Relaxed point defects in Ba3CuZrScO7 (P4/nmm)

Each is one defect in a periodic cell, named by the atoms that it adds and removes. Nearby atoms may have rearranged, and its site needn't be the most stable one. Unless it was free, the lattice is the bulk crystal's, which may come from another functional.

Zr in place of one Ba atom (Ba23Cu8O56Sc8Zr9, charge +2), loosely relaxed in r2SCAN:
104
Lattice="11.8009 0 0 0 11.8009 0 0 0 12.1531" pbc="T T T"
Cu 7.463 1.433 0.009
Cu 1.474 7.357 0.009
Cu 7.371 7.364 0.004
Cu 4.373 10.683 0.01
Cu 1.742 1.425 0.086
O 4.351 11.205 1.722
O 7.602 1.351 1.79
O 10.275 4.407 1.774
O 4.302 4.641 1.764
O 1.495 7.338 1.8
O 7.364 7.338 1.794
O 10.28 10.347 1.78
O 2.168 1.4 1.851
Ba 7.353 4.412 2.046
Ba 10.268 1.463 2.09
Ba 1.516 4.426 2.089
Ba 4.422 7.294 2.094
Ba 10.32 7.37 2.108
Ba 1.479 10.328 2.098
Ba 7.377 10.349 2.091
Zr 4.182 1.213 2.811
O 5.646 2.676 3.455
O 0.052 -0.001 3.819
O 0.025 2.935 3.824
O 2.949 8.882 3.815
O 5.885 8.86 3.82
O 5.721 0.088 3.879
O 3.05 2.77 3.898
O 8.729 2.992 3.936
O 5.947 5.802 3.934
O 0.009 5.9 3.926
O 8.864 5.925 3.946
O 0.004 8.846 3.917
O 8.836 8.85 3.93
Zr 7.346 1.471 3.997
Sc 4.42 4.388 3.958
Sc 10.31 4.44 3.972
O 2.938 5.854 3.987
Zr 1.465 7.37 4.024
Zr 7.378 7.361 4.011
Sc 10.318 10.308 3.99
O 8.778 11.794 3.996
O 3.042 0.076 4.076
Zr 1.387 1.492 4.143
Sc 4.437 10.238 4.149
O 7.236 1.545 6.027
O 1.396 1.5 6.116
Ba 10.247 1.476 6.143
O 4.488 4.307 6.062
O 10.368 4.368 6.071
Ba 1.461 4.474 6.133
Ba 7.409 4.456 6.122
Ba 4.428 7.315 6.133
O 1.494 7.423 6.06
O 7.319 7.414 6.05
Ba 10.326 7.376 6.081
O 4.453 10.246 6.134
Ba 7.405 10.303 6.135
O 10.376 10.346 6.081
Ba 1.45 10.283 6.164
Ba 4.411 1.454 6.285
Zr 4.433 4.41 8.137
Zr 10.333 4.419 8.131
Zr 10.33 10.324 8.143
Sc 7.362 1.477 8.195
O 8.859 2.941 8.2
O 0.004 5.888 8.196
O 2.96 5.886 8.175
O 5.889 5.895 8.207
O 8.85 5.886 8.171
Sc 1.477 7.376 8.189
Sc 7.373 7.377 8.177
O 0 8.857 8.228
O 8.85 8.861 8.195
Zr 4.427 10.305 8.22
O 2.953 11.79 8.25
O 8.848 11.799 8.169
Sc 1.464 1.473 8.264
O 2.953 2.944 8.254
O 5.897 2.949 8.274
O 11.795 2.949 8.281
O 2.952 8.847 8.262
O 5.898 8.846 8.278
O 5.89 11.789 8.255
O 11.795 11.795 8.27
Ba 7.385 4.431 10.047
Ba 10.315 7.363 10.034
Ba 4.459 1.521 10.133
Ba 10.316 1.477 10.065
Ba 1.474 4.432 10.055
Ba 4.43 7.356 10.07
Ba 1.46 10.311 10.071
Ba 7.391 10.318 10.061
O 7.383 1.475 10.378
O 4.431 4.426 10.352
O 10.307 4.445 10.353
O 1.468 7.347 10.382
O 7.405 7.354 10.376
O 4.424 10.283 10.417
O 10.297 10.318 10.359
O 1.444 1.471 10.473
Cu 10.311 4.412 12.146
Cu 4.389 4.498 12.146
Cu 10.304 10.324 12.151

Zr in place of one Cu atom (Ba24Cu7O56Sc8Zr9, charge +3), relaxed in r2SCAN:
104
Lattice="11.8009 0 0 0 11.8009 0 0 0 12.1531" pbc="T T T"
Cu 7.376 1.459 0.009
Zr 1.47 2.517 0.005
Cu 1.474 7.354 0.018
Cu 7.376 7.375 0.003
O 1.479 1.467 1.527
O 4.247 4.309 1.718
O 10.523 4.289 1.717
O 7.377 1.451 1.801
O 1.477 7.373 1.816
O 7.374 7.393 1.791
O 4.452 10.308 1.774
O 10.294 10.305 1.773
Ba 7.371 4.405 2.107
Ba 4.432 7.411 2.118
Ba 10.321 7.414 2.119
Ba 1.476 10.297 2.099
Ba 7.376 10.299 2.118
Ba 4.517 1.411 2.156
Ba 10.235 1.413 2.152
Ba 1.477 4.634 2.337
O 0.02 0.022 3.831
O 2.932 0.02 3.845
O 5.896 5.869 3.839
O 8.856 5.867 3.836
O 0.026 2.93 3.93
O 2.926 2.928 3.915
O 5.903 2.944 3.897
O 8.849 2.944 3.893
O 0.006 8.868 3.921
O 2.945 8.866 3.92
O 5.908 0 3.957
O 8.845 0.002 3.962
Zr 7.375 1.468 4.041
Sc 4.424 4.403 4.013
Sc 10.328 4.403 4.013
O 2.953 5.928 4.002
O 11.796 5.931 3.993
Zr 7.376 7.35 4.017
O 5.902 8.825 3.96
O 8.851 8.825 3.958
Sc 4.426 10.323 3.991
Sc 10.327 10.324 3.99
Zr 1.475 1.47 4.108
Zr 1.475 7.442 4.069
O 1.474 1.417 6.09
Ba 4.46 1.447 6.081
Ba 10.29 1.449 6.082
O 7.373 1.513 6.07
O 4.443 4.386 6.077
Ba 7.375 4.414 6.073
O 10.307 4.391 6.076
Ba 1.474 4.466 6.079
O 7.377 7.273 6.061
O 1.473 7.449 6.082
Ba 4.444 7.384 6.077
Ba 10.31 7.385 6.076
Ba 1.477 10.32 6.09
Ba 7.377 10.298 6.075
O 4.375 10.359 6.084
O 10.383 10.363 6.083
Sc 1.475 1.473 8.113
Sc 7.374 1.466 8.148
Zr 4.427 4.4 8.097
Zr 10.323 4.401 8.1
Sc 1.475 7.44 8.133
Zr 4.424 10.324 8.123
Zr 10.329 10.325 8.122
O 0.015 2.948 8.243
O 2.934 2.947 8.248
O 5.895 2.952 8.248
O 8.856 2.952 8.248
O 2.964 5.918 8.154
O 11.785 5.919 8.159
Sc 7.376 7.356 8.168
O 5.89 8.841 8.187
O 8.863 8.841 8.189
O 0.001 8.873 8.241
O 2.95 8.872 8.242
O 5.9 11.794 8.198
O 8.852 11.796 8.193
O 0.003 0.012 8.321
O 2.947 0.011 8.308
O 5.885 5.862 8.299
O 8.864 5.863 8.292
Ba 1.475 4.67 9.834
Ba 4.539 1.419 9.999
Ba 10.211 1.419 10.002
Ba 7.375 4.417 10.038
Ba 4.442 7.402 10.033
Ba 10.308 7.403 10.033
Ba 7.376 10.295 10.033
Ba 1.476 10.283 10.058
O 7.379 1.46 10.379
O 4.279 4.345 10.39
O 10.463 4.347 10.387
O 1.474 7.373 10.382
O 7.377 7.388 10.377
O 4.459 10.311 10.355
O 10.287 10.311 10.354
O 1.482 1.435 10.669
Cu 4.024 4.148 12.132
Cu 10.727 4.145 12.128
Cu 4.44 10.33 12.145
Cu 10.309 10.331 12.145

Zr in place of one Cu atom (Ba24Cu7O56Sc8Zr9, charge +2, atomic moments summing to 0.5 μB), relaxed in r2SCAN:
104
Lattice="11.8009 0 0 0 11.8009 0 0 0 12.1531" pbc="T T T"
Cu 7.376 1.465 0.012
Zr 0.796 2.161 0.01
Cu 1.484 7.373 0.012
Cu 7.381 7.366 0.004
O 1.511 1.428 1.587
O 10.494 4.26 1.739
O 7.371 1.458 1.806
O 4.434 4.451 1.773
O 1.49 7.379 1.807
O 7.372 7.376 1.795
O 4.44 10.314 1.771
O 10.303 10.317 1.774
Ba 4.454 1.464 2.109
Ba 7.352 4.417 2.114
Ba 4.449 7.387 2.119
Ba 10.335 7.399 2.115
Ba 1.484 10.297 2.109
Ba 7.364 10.302 2.118
Ba 10.168 1.391 2.222
Ba 1.558 4.587 2.221
O 0.017 0.016 3.869
O 2.934 0.016 3.871
O 5.892 0.006 3.933
O 0.029 2.924 3.904
O 2.933 2.933 3.864
O 5.897 2.942 3.92
O 8.839 2.94 3.937
O 0.011 5.912 3.94
O 5.919 5.887 3.938
O 8.872 5.878 3.855
O 8.863 8.831 3.934
O 0.008 8.855 3.922
O 2.945 8.858 3.93
Sc 4.439 4.42 3.996
Sc 10.349 4.402 3.994
O 2.955 5.919 3.973
Zr 7.393 7.358 4.025
O 5.915 8.836 3.955
Sc 4.424 10.327 3.985
Sc 10.33 10.312 3.995
O 8.83 11.794 3.973
Zr 1.475 1.474 4.089
Zr 7.343 1.471 4.05
Zr 1.479 7.41 4.051
O 1.488 1.465 6.086
Ba 4.439 1.462 6.084
O 7.348 1.486 6.075
Ba 10.29 1.46 6.077
O 4.405 4.374 6.081
Ba 7.387 4.425 6.075
O 10.352 4.398 6.079
Ba 1.489 4.461 6.08
O 7.426 7.328 6.065
O 1.468 7.405 6.075
Ba 4.449 7.378 6.075
Ba 10.325 7.365 6.075
Ba 1.487 10.311 6.084
Ba 7.373 10.301 6.075
O 10.371 10.341 6.081
O 4.393 10.354 6.083
Sc 1.473 1.476 8.129
Sc 7.346 1.469 8.145
Zr 4.44 4.415 8.115
Zr 10.345 4.406 8.113
Sc 1.481 7.406 8.145
Zr 4.422 10.329 8.123
Zr 10.335 10.31 8.115
O 5.886 0 8.223
O 5.892 2.947 8.232
O 8.851 2.95 8.208
O 0 5.901 8.207
O 2.964 5.908 8.184
O 5.907 5.88 8.206
Sc 7.389 7.361 8.16
O 8.869 8.843 8.211
O 0.003 8.859 8.231
O 2.95 8.864 8.226
O 5.9 8.85 8.191
O 8.842 11.786 8.183
O 2.944 0.006 8.281
O 11.799 0.007 8.285
O 0.014 2.937 8.271
O 2.942 2.951 8.29
O 8.879 5.871 8.275
Ba 10.144 1.403 9.945
Ba 1.548 4.612 9.94
Ba 4.467 1.467 10.043
Ba 7.363 4.427 10.033
Ba 4.455 7.385 10.031
Ba 10.324 7.389 10.033
Ba 1.481 10.285 10.046
Ba 7.367 10.297 10.032
O 4.432 4.454 10.349
O 10.298 10.319 10.35
O 7.374 1.464 10.379
O 10.421 4.332 10.376
O 1.484 7.374 10.379
O 7.372 7.374 10.375
O 4.442 10.311 10.353
O 1.524 1.412 10.611
Cu 10.542 4.213 12.136
Cu 4.399 4.424 12.143
Cu 4.431 10.322 12.143
Cu 10.326 10.347 12.143

Zr in place of one Sc atom (Ba24Cu8O56Sc7Zr9, charge +1), loosely relaxed in r2SCAN:
104
Lattice="11.8009 0 0 0 11.8009 0 0 0 12.1531" pbc="T T T"
Cu 1.476 1.469 -0.001
Cu 7.375 1.472 0.011
Cu 1.476 7.374 0.01
Cu 7.375 7.373 0.005
O 1.475 1.473 1.792
O 7.376 1.473 1.798
O 4.422 4.42 1.767
O 10.33 4.421 1.767
O 1.474 7.372 1.797
O 7.374 7.373 1.795
O 4.422 10.329 1.765
O 10.33 10.33 1.767
Ba 4.432 1.475 2.092
Ba 10.322 1.474 2.103
Ba 1.477 4.427 2.109
Ba 7.376 4.426 2.108
Ba 4.427 7.375 2.121
Ba 10.321 7.375 2.113
Ba 1.475 10.316 2.104
Ba 7.376 10.321 2.111
O 0.008 0.007 3.927
O 2.944 0.009 3.928
O 5.899 0.007 3.922
O 8.85 0.005 3.926
O 0.007 2.94 3.928
O 2.945 2.937 3.927
O 5.901 2.941 3.925
O 8.849 2.942 3.923
O 0.006 5.901 3.923
O 2.943 5.899 3.927
O 5.907 5.901 3.926
O 8.845 5.902 3.929
O 0.007 8.848 3.926
O 5.906 8.847 3.926
O 8.847 8.846 3.925
O 2.941 8.85 3.923
Zr 1.474 1.475 4.016
Zr 7.376 1.473 4.014
Sc 4.425 4.425 3.977
Sc 10.326 4.425 3.977
Zr 1.477 7.374 4.013
Zr 7.375 7.375 4.025
Sc 4.425 10.323 3.976
Sc 10.326 10.324 3.977
Ba 4.465 1.473 6.048
Ba 10.288 1.475 6.04
Ba 1.473 4.463 6.035
Ba 4.426 7.375 6.046
Ba 1.477 10.288 6.038
O 1.474 1.477 6.108
O 7.376 1.472 6.064
O 4.416 4.415 6.085
Ba 7.375 4.422 6.059
O 10.335 4.414 6.085
O 1.476 7.376 6.065
O 7.376 7.375 6.07
Ba 10.326 7.374 6.056
O 4.418 10.33 6.084
Ba 7.374 10.324 6.056
O 10.333 10.332 6.085
Zr 4.438 4.434 8.119
Zr 10.315 4.434 8.118
Zr 4.439 10.313 8.117
Zr 10.314 10.312 8.119
O 0.007 0.005 8.246
O 2.944 0.002 8.24
O 8.862 -0.001 8.229
Zr 1.479 1.47 8.184
Sc 7.375 1.473 8.152
O 0.009 2.939 8.249
O 5.889 2.946 8.23
O 8.862 2.947 8.233
O 0.003 5.885 8.232
O 2.951 5.889 8.227
O 5.894 5.895 8.226
O 8.857 5.893 8.223
Sc 1.475 7.374 8.152
Sc 7.377 7.373 8.161
O 0.002 8.862 8.228
O 2.951 8.86 8.232
O 5.893 8.851 8.225
O 8.856 8.855 8.229
O 5.891 11.799 8.233
O 2.94 2.944 8.252
Ba 7.374 4.429 10.045
Ba 10.323 7.375 10.047
Ba 7.375 10.319 10.048
Ba 4.484 1.472 10.072
Ba 10.264 1.472 10.074
Ba 1.477 4.486 10.079
Ba 4.431 7.37 10.056
Ba 1.476 10.265 10.079
O 4.425 4.421 10.349
O 10.326 4.422 10.349
O 4.422 10.325 10.347
O 10.328 10.327 10.349
O 1.477 1.464 10.362
O 7.376 1.472 10.382
O 1.476 7.374 10.382
O 7.376 7.373 10.376
Cu 4.423 4.419 12.14
Cu 10.329 4.42 12.14
Cu 4.422 10.328 12.138
Cu 10.33 10.328 12.14
